Relaxed structures from a DFT study of SiHMe3 adsorbed on hydroxylated monoclinic HfO2(-111), with 2.3 terminal OH, 2.3 bridging OH and 2.3 H2O per nm²

They can include metastable forms and reference structures, such as a clean host or a free molecule. Learned potentials proposed many of the starting structures, and made any amorphous part.

A slab (C3H34Hf36O84Si), relaxed in r2SCAN+rVV10 with the first 54 atoms held:
158
Lattice="11.8704 0 0 -4.9449 11.0328 0 0 0 32" pbc="T T F"
H 5.781 0.335 5.001
H 0.175 4.016 5.002
H 6.436 7.677 5
H 2.74 1.61 5.149
H 3.403 8.965 5.148
O 3.085 2.509 5.249
H 2.27 3.106 5.204
H 9.008 5.277 5.155
O -2.521 6.178 5.25
H 8.532 6.772 5.204
O 3.746 9.864 5.249
H 2.93 10.46 5.204
O 6.57 0.337 5.549
O 7.226 7.679 5.548
O 0.965 4.016 5.55
H 7.351 2.435 5.778
H 1.745 6.111 5.779
H -3.86 9.795 5.774
O 7.866 3.129 6.224
O 2.26 6.805 6.224
O -3.345 10.486 6.223
O 10.631 0.476 6.784
O 5.026 4.154 6.785
O -0.58 7.831 6.784
O 4.208 0.469 6.934
O -1.397 4.146 6.936
O 4.867 7.824 6.936
Hf 9.511 2.274 7.338
Hf 3.906 5.952 7.338
Hf -1.699 9.63 7.337
Hf 3.778 2.548 7.42
Hf -1.828 6.225 7.42
Hf 4.438 9.903 7.42
O 8.237 0.675 7.487
O 2.632 4.353 7.487
O -2.974 8.031 7.483
Hf 6.253 0.118 7.598
O 1.75 1.951 7.561
Hf 0.649 3.796 7.598
O 8.016 5.628 7.565
Hf 6.913 7.473 7.598
O 2.41 9.307 7.561
Hf 0.501 0.396 7.899
Hf 6.766 4.074 7.9
Hf 1.161 7.751 7.899
O 5.815 2.093 8.199
O 0.21 5.771 8.199
O 6.476 9.449 8.198
O -0.583 2.231 8.48
O 5.682 5.909 8.48
O 0.077 9.586 8.479
O 8.479 3.11 8.806
O 2.873 6.789 8.806
O -2.731 10.466 8.805
O 3.739 2.85 9.457
O -1.865 6.531 9.46
O 4.401 10.204 9.459
O 6.62 0.16 9.837
O 1.014 3.841 9.838
O 7.279 7.518 9.841
O 0.204 0.29 10.021
O 6.47 3.974 10.024
O 0.865 7.648 10.022
Hf 5.463 1.994 10.357
Hf -0.144 5.673 10.359
Hf 6.125 9.348 10.358
O 4.205 0.413 10.598
Hf -0.264 2.292 10.616
O -1.4 4.093 10.597
Hf 5.999 5.976 10.636
O 4.865 7.768 10.598
Hf 0.396 9.648 10.616
O 9.649 1.683 10.819
Hf 8.508 3.488 10.807
O 4.043 5.361 10.825
Hf 2.909 7.164 10.812
O -1.563 9.038 10.818
Hf -2.701 10.839 10.809
Hf 8.393 0.102 11.035
Hf 2.787 3.777 11.036
Hf -2.819 7.458 11.042
O 1.772 1.802 11.389
O 8.036 5.487 11.394
O 2.433 9.16 11.394
O 7.233 1.941 11.566
O 1.63 5.62 11.572
O -3.979 9.292 11.576
O 4.508 2.915 11.936
O -1.093 6.598 11.943
O 5.172 10.264 11.942
O -0.24 2.658 12.625
O 0.418 10.008 12.628
O 6.024 6.348 12.653
O 8.841 3.547 12.936
O -2.368 10.9 12.941
O 3.244 7.233 12.957
O 8.038 0.012 13.177
O 2.421 3.668 13.18
O -3.168 7.361 13.198
Hf 1.486 1.703 13.516
Hf 7.749 5.379 13.518
Hf 2.145 9.062 13.517
O 0.232 0.146 13.812
Hf 7.598 1.972 13.796
O 6.504 3.814 13.835
Hf 2.001 5.644 13.79
Hf -3.606 9.33 13.808
O 5.616 1.41 13.915
O 0.012 5.093 13.916
O 0.903 7.499 13.855
Hf 4.471 3.223 13.964
Hf -1.127 6.903 13.973
O 6.284 8.769 13.986
Hf 5.137 10.594 13.965
Hf -1.268 3.508 14.091
Hf -0.607 10.859 14.097
Hf 4.987 7.188 14.157
O 4.041 5.267 14.427
O 9.641 1.629 14.475
O -1.558 8.974 14.477
O 3.223 1.626 14.638
O -2.378 5.304 14.636
O 3.881 9.023 14.62
O 0.38 2.64 15.199
O 6.679 6.271 15.202
O 1.048 10.007 15.205
H 0.901 3.334 15.639
H 1.565 10.712 15.634
H 7.192 6.92 15.705
O 1.699 5.41 15.841
O 7.281 1.731 15.85
O -3.87 9.264 15.875
O 5.854 10.706 16.149
H 11.099 0.593 16.197
H 5.982 2.683 16.197
O 5.185 3.3 16.15
H 5.565 4.191 16.178
H 0.391 6.345 16.195
O -0.422 6.94 16.16
H -0.075 7.841 16.232
H 6.703 10.155 16.184
H 4.329 7.058 16.314
H 8.08 1.736 16.385
H 2.509 5.387 16.358
H -3.062 9.275 16.394
H 2.327 8.902 17.424
H 3.822 9.84 17.398
H 6.609 8.367 17.702
Si 4.298 7.459 17.77
C 3.303 9.022 17.899
H 6.594 6.694 18.27
C 6.066 7.649 18.32
H 3.929 5.071 18.39
H 2.411 5.979 18.463
C 3.483 6.032 18.661
H 3.145 9.294 18.946
H 6.103 7.997 19.356
H 3.611 6.157 19.74

A slab (C3H34Hf36O84Si), relaxed in r2SCAN+rVV10 with the first 54 atoms held:
158
Lattice="11.8704 0 0 -4.9449 11.0328 0 0 0 32" pbc="T T F"
H 5.781 0.335 5.001
H 0.175 4.016 5.002
H 6.436 7.677 5
H 2.74 1.61 5.149
H 3.403 8.965 5.148
O 3.085 2.509 5.249
H 2.27 3.106 5.204
H 9.008 5.277 5.155
O -2.521 6.178 5.25
H 8.532 6.772 5.204
O 3.746 9.864 5.249
H 2.93 10.46 5.204
O 6.57 0.337 5.549
O 7.226 7.679 5.548
O 0.965 4.016 5.55
H 7.351 2.435 5.778
H 1.745 6.111 5.779
H -3.86 9.795 5.774
O 7.866 3.129 6.224
O 2.26 6.805 6.224
O -3.345 10.486 6.223
O 10.631 0.476 6.784
O 5.026 4.154 6.785
O -0.58 7.831 6.784
O 4.208 0.469 6.934
O -1.397 4.146 6.936
O 4.867 7.824 6.936
Hf 9.511 2.274 7.338
Hf 3.906 5.952 7.338
Hf -1.699 9.63 7.337
Hf 3.778 2.548 7.42
Hf -1.828 6.225 7.42
Hf 4.438 9.903 7.42
O 8.237 0.675 7.487
O 2.632 4.353 7.487
O -2.974 8.031 7.483
Hf 6.253 0.118 7.598
O 1.75 1.951 7.561
Hf 0.649 3.796 7.598
O 8.016 5.628 7.565
Hf 6.913 7.473 7.598
O 2.41 9.307 7.561
Hf 0.501 0.396 7.899
Hf 6.766 4.074 7.9
Hf 1.161 7.751 7.899
O 5.815 2.093 8.199
O 0.21 5.771 8.199
O 6.476 9.449 8.198
O -0.583 2.231 8.48
O 5.682 5.909 8.48
O 0.077 9.586 8.479
O 8.479 3.11 8.806
O 2.873 6.789 8.806
O -2.731 10.466 8.805
O 3.74 2.852 9.46
O -1.865 6.527 9.459
O 4.4 10.206 9.457
O 6.619 0.163 9.838
O 1.014 3.841 9.841
O 7.28 7.516 9.837
O 0.205 0.296 10.024
O 6.47 3.97 10.022
O 0.863 7.646 10.021
Hf 5.461 1.995 10.359
Hf -0.141 5.67 10.358
Hf 6.123 9.349 10.357
O 4.205 0.415 10.597
Hf -0.267 2.298 10.635
O -1.4 4.091 10.598
Hf 6.001 5.97 10.617
O 4.865 7.768 10.598
Hf 0.396 9.648 10.616
O 9.648 1.683 10.826
Hf 8.514 3.486 10.812
O 4.042 5.361 10.818
Hf 2.904 7.161 10.809
O -1.562 9.038 10.818
Hf -2.702 10.843 10.807
Hf 8.392 0.1 11.036
Hf 2.787 3.78 11.042
Hf -2.817 7.457 11.035
O 1.771 1.81 11.394
O 8.038 5.482 11.394
O 2.432 9.157 11.389
O 7.235 1.942 11.572
O 1.626 5.614 11.576
O -3.978 9.296 11.566
O 4.512 2.921 11.943
O -1.094 6.587 11.942
O 5.168 10.27 11.936
O 6.024 6.331 12.628
O 0.42 10.013 12.625
O -0.242 2.671 12.653
O 3.237 7.222 12.942
O -2.369 10.902 12.936
O 8.849 3.555 12.957
O 2.437 3.683 13.197
O -3.172 7.367 13.177
O 3.082 11.023 13.18
Hf 1.483 1.702 13.517
Hf 7.751 5.385 13.517
Hf 2.146 9.058 13.516
O 0.238 0.136 13.835
Hf 7.606 1.966 13.79
Hf 1.999 5.652 13.808
O 0.892 7.502 13.813
Hf -3.612 9.327 13.797
O 5.618 1.416 13.917
O 6.508 3.821 13.854
O 6.276 8.765 13.916
Hf 4.479 3.225 13.973
O 0.019 5.092 13.985
Hf -1.129 6.916 13.965
Hf 5.131 10.578 13.964
Hf 4.998 7.181 14.098
Hf -0.608 10.863 14.091
Hf -1.278 3.51 14.157
O 9.646 1.59 14.427
O 4.046 5.296 14.477
O -1.569 8.985 14.475
O 3.227 1.627 14.636
O -2.384 5.345 14.62
O 3.883 8.981 14.639
O 0.413 2.593 15.202
O 6.653 6.329 15.205
O 1.04 9.995 15.199
H 7.17 7.034 15.635
H 1.561 10.689 15.639
H 0.926 3.243 15.705
O 7.305 1.733 15.841
O 1.734 5.584 15.875
O -3.929 9.088 15.851
O -0.411 7.028 16.148
H 11.17 0.515 16.178
H 5.997 2.668 16.195
O 5.184 3.263 16.16
H 5.531 4.164 16.231
H 0.438 6.476 16.184
H -0.11 7.948 16.196
H 6.643 10.04 16.197
O 5.845 10.657 16.15
H 9.934 3.38 16.315
H 8.115 1.711 16.358
H 2.543 5.595 16.394
H -3.13 9.092 16.385
H 7.933 5.228 17.424
H -2.441 6.165 17.395
H 0.343 4.689 17.703
Si 9.902 3.783 17.77
C 8.91 5.348 17.897
H 0.327 3.014 18.269
C -0.2 3.97 18.32
H 9.53 1.396 18.395
H 8.012 2.307 18.464
C 9.085 2.358 18.663
H 8.753 5.621 18.944
H -0.161 4.317 19.356
H 9.211 2.485 19.741

A slab (C3H34Hf36O84Si), relaxed in r2SCAN+rVV10 with the first 54 atoms held:
158
Lattice="11.8704 0 0 -4.9449 11.0328 0 0 0 32" pbc="T T F"
H 5.781 0.335 5.001
H 0.175 4.016 5.002
H 6.436 7.677 5
H 2.74 1.61 5.149
H 3.403 8.965 5.148
O 3.085 2.509 5.249
H 2.27 3.106 5.204
H 9.008 5.277 5.155
O -2.521 6.178 5.25
H 8.532 6.772 5.204
O 3.746 9.864 5.249
H 2.93 10.46 5.204
O 6.57 0.337 5.549
O 7.226 7.679 5.548
O 0.965 4.016 5.55
H 7.351 2.435 5.778
H 1.745 6.111 5.779
H -3.86 9.795 5.774
O 7.866 3.129 6.224
O 2.26 6.805 6.224
O -3.345 10.486 6.223
O 10.631 0.476 6.784
O 5.026 4.154 6.785
O -0.58 7.831 6.784
O 4.208 0.469 6.934
O -1.397 4.146 6.936
O 4.867 7.824 6.936
Hf 9.511 2.274 7.338
Hf 3.906 5.952 7.338
Hf -1.699 9.63 7.337
Hf 3.778 2.548 7.42
Hf -1.828 6.225 7.42
Hf 4.438 9.903 7.42
O 8.237 0.675 7.487
O 2.632 4.353 7.487
O -2.974 8.031 7.483
Hf 6.253 0.118 7.598
O 1.75 1.951 7.561
Hf 0.649 3.796 7.598
O 8.016 5.628 7.565
Hf 6.913 7.473 7.598
O 2.41 9.307 7.561
Hf 0.501 0.396 7.899
Hf 6.766 4.074 7.9
Hf 1.161 7.751 7.899
O 5.815 2.093 8.199
O 0.21 5.771 8.199
O 6.476 9.449 8.198
O -0.583 2.231 8.48
O 5.682 5.909 8.48
O 0.077 9.586 8.479
O 8.479 3.11 8.806
O 2.873 6.789 8.806
O -2.731 10.466 8.805
O 3.74 2.852 9.46
O -1.865 6.527 9.459
O 4.4 10.205 9.457
O 6.619 0.163 9.838
O 1.014 3.841 9.841
O 7.28 7.516 9.837
O 0.205 0.296 10.024
O 6.47 3.97 10.022
O 0.863 7.646 10.021
Hf 5.461 1.995 10.359
Hf -0.141 5.67 10.358
Hf 6.123 9.349 10.357
O 4.205 0.415 10.598
Hf -0.267 2.298 10.636
O -1.4 4.091 10.598
Hf 6.001 5.97 10.617
O 4.865 7.768 10.599
Hf 0.395 9.647 10.616
O 9.648 1.683 10.825
Hf 8.514 3.486 10.812
O 4.042 5.36 10.818
Hf 2.904 7.161 10.809
O -1.562 9.038 10.818
Hf -2.702 10.843 10.807
Hf 8.392 0.1 11.036
Hf 2.787 3.78 11.042
Hf -2.817 7.457 11.035
O 1.771 1.81 11.394
O 8.037 5.482 11.394
O 2.432 9.157 11.39
O 7.235 1.942 11.572
O 1.626 5.614 11.576
O -3.978 9.296 11.566
O 4.512 2.921 11.943
O -1.094 6.588 11.942
O 5.168 10.27 11.936
O 6.023 6.33 12.629
O 0.419 10.012 12.625
O -0.242 2.67 12.653
O 3.237 7.222 12.942
O -2.369 10.902 12.936
O 8.848 3.555 12.957
O 2.437 3.683 13.197
O -3.172 7.367 13.177
O 3.082 11.022 13.18
Hf 1.483 1.702 13.518
Hf 7.75 5.385 13.517
Hf 2.146 9.057 13.517
O 0.238 0.136 13.836
Hf 7.606 1.966 13.789
Hf 1.998 5.651 13.808
O 0.892 7.501 13.815
Hf -3.612 9.326 13.797
O 5.617 1.415 13.916
O 6.508 3.821 13.855
O 6.276 8.765 13.916
Hf 4.478 3.225 13.973
O 0.018 5.091 13.983
Hf -1.129 6.916 13.965
Hf 5.131 10.578 13.964
Hf 4.998 7.181 14.098
Hf -0.609 10.863 14.091
Hf -1.279 3.51 14.157
O 9.645 1.59 14.427
O 4.046 5.296 14.477
O -1.57 8.984 14.475
O 3.227 1.627 14.636
O -2.384 5.345 14.62
O 3.883 8.981 14.639
O 0.413 2.595 15.202
O 6.653 6.329 15.205
O 1.04 9.996 15.199
H 7.17 7.034 15.635
H 1.561 10.689 15.639
H 0.925 3.246 15.703
O 7.304 1.732 15.84
O 1.731 5.575 15.875
O -3.93 9.086 15.851
O -0.411 7.025 16.149
H 11.17 0.514 16.178
H 5.996 2.667 16.194
O 5.183 3.262 16.16
H 5.531 4.163 16.231
H 0.436 6.471 16.184
H -0.108 7.944 16.198
H 6.642 10.039 16.197
O 5.845 10.655 16.151
H 9.933 3.383 16.316
H 8.114 1.71 16.358
H 2.54 5.587 16.393
H -3.131 9.09 16.385
H 7.933 5.235 17.421
H -2.438 6.169 17.401
H 0.341 4.686 17.712
Si 9.898 3.785 17.771
C 8.909 5.351 17.899
H 0.32 3.011 18.275
C -0.205 3.967 18.326
H 9.516 1.398 18.392
H 8.002 2.314 18.462
C 9.075 2.361 18.661
H 8.747 5.621 18.946
H -0.169 4.312 19.363
H 9.201 2.486 19.74
